Relaxed surfaces of LiCuSiS3 (P21)

Miller indices refer to the conventional cell with roughly a = 6.5 Å, b = 6.0 Å, c = 6.5 Å, beta = 120.1°. A slab's termination, or an adsorbate's site, needn't be the most stable one. Unless it was free, the lattice is the bulk crystal's, which may come from another functional.

A (100) slab (4 Cu, 4 Li, 12 S and 4 Si atoms), relaxed in r2SCAN+rVV10:
24
Lattice="6.0107 0 0 0 6.5007 0 0 0 23.4482" pbc="T T F"
S 0.69 4.596 7.022
S 3.593 2.04 7.153
Li 5.961 2.352 7.285
Cu 2.757 4.052 7.676
Si 3.138 1.074 8.933
Si 0.152 5.379 8.862
S 3.917 5.523 8.894
S 0.907 0.93 9.045
S 0.667 4.33 10.593
S 3.717 1.974 10.734
Cu 5.967 2.162 10.741
Li 3.048 4.264 10.848
Li 0.043 5.466 12.6
Cu 2.962 1.067 12.707
S 0.711 1.255 12.714
S 3.672 5.4 12.855
S 3.912 2.299 14.403
Si 0.133 2.155 14.515
S 0.911 4.207 14.554
Si 3.157 4.351 14.586
Cu 5.762 5.678 15.772
Li 2.956 0.877 16.163
S 0.587 1.19 16.295
S 3.695 5.134 16.426

A (10-2) slab (8 Cu, 8 Li, 24 S and 8 Si atoms), relaxed in r2SCAN+rVV10:
48
Lattice="6.0107 0 0 0 11.1619 0 0 0 25.2076" pbc="T T F"
S 0.895 11.103 6.942
S 0.516 3.948 7.091
Li 2.863 3.773 7.196
S 0.621 7.452 7.263
Cu 2.736 7.553 7.841
Si 2.74 11.149 7.757
S 3.847 9.438 8.108
Li 0.114 1.845 8.233
S 3.708 1.756 8.174
Si 0.144 5.645 8.19
Cu 0.12 9.429 8.342
S 3.873 5.688 8.397
S 0.879 5.515 10.28
Cu 2.962 1.774 10.35
Si 3.098 5.531 10.439
Li 3.11 9.25 10.43
S 0.715 9.463 10.54
S 0.711 1.831 10.6
S 3.699 3.733 11.317
Si 0.157 0.045 11.526
Cu 5.952 3.812 11.508
S 3.66 7.22 11.526
S 3.932 0.074 11.623
Li 0.033 7.421 11.6
Li 3.039 3.79 13.608
S 0.927 11.137 13.584
Si 3.163 0.005 13.681
S 0.655 3.991 13.681
Cu 2.946 7.399 13.699
S 0.693 7.478 13.891
S 3.716 9.38 14.608
S 3.721 1.748 14.667
Li 0.104 1.961 14.778
Si 0.093 5.68 14.768
S 3.884 5.696 14.927
Cu 5.967 9.437 14.857
S 0.868 5.523 16.81
Cu 3.125 1.782 16.866
Si 3.149 5.566 17.018
Li 3.119 9.366 16.975
S 0.702 9.455 17.034
S 0.842 1.773 17.099
Cu 5.742 3.658 17.367
Si 5.746 0.062 17.45
S 3.626 3.759 17.945
Li 5.868 7.438 18.011
S 3.521 7.263 18.117
S 3.9 0.108 18.265

A (100) slab (6 Cu, 6 Li, 18 S and 6 Si atoms), relaxed in r2SCAN+rVV10 with the first 16 atoms held:
36
Lattice="6.0107 0 0 0 6.5007 0 0 0 29.0291" pbc="T T F"
S 3.687 1.965 10.77
Li 3.017 4.255 10.797
Cu 2.93 1.033 12.739
S 0.682 1.264 12.678
Li 0.012 5.475 12.651
S 3.638 5.36 12.836
S 3.879 2.263 14.44
Si 0.101 2.147 14.476
S 0.873 4.196 14.589
Si 3.106 4.311 14.553
S 0.632 1.098 16.193
Cu 5.935 5.426 16.29
Li 3.017 0.983 16.378
S 3.687 5.195 16.351
Li 0.012 2.204 18.232
S 0.682 4.493 18.259
S 0.661 4.617 7.023
S 3.575 2.067 7.179
Li 5.942 2.371 7.29
Cu 2.726 4.079 7.669
Si 0.125 5.398 8.865
S 3.892 5.544 8.887
S 0.882 0.948 9.041
Si 3.115 1.093 8.955
S 0.633 4.357 10.602
Cu 5.932 2.19 10.718
Cu 2.927 4.268 18.311
S 3.638 2.102 18.427
S 3.887 5.51 19.988
S 0.887 0.914 20.142
Si 0.11 5.365 20.075
Si 3.13 1.06 20.164
Cu 5.732 2.38 21.36
Li 2.937 4.087 21.739
S 0.569 4.391 21.85
S 3.667 1.842 22.006
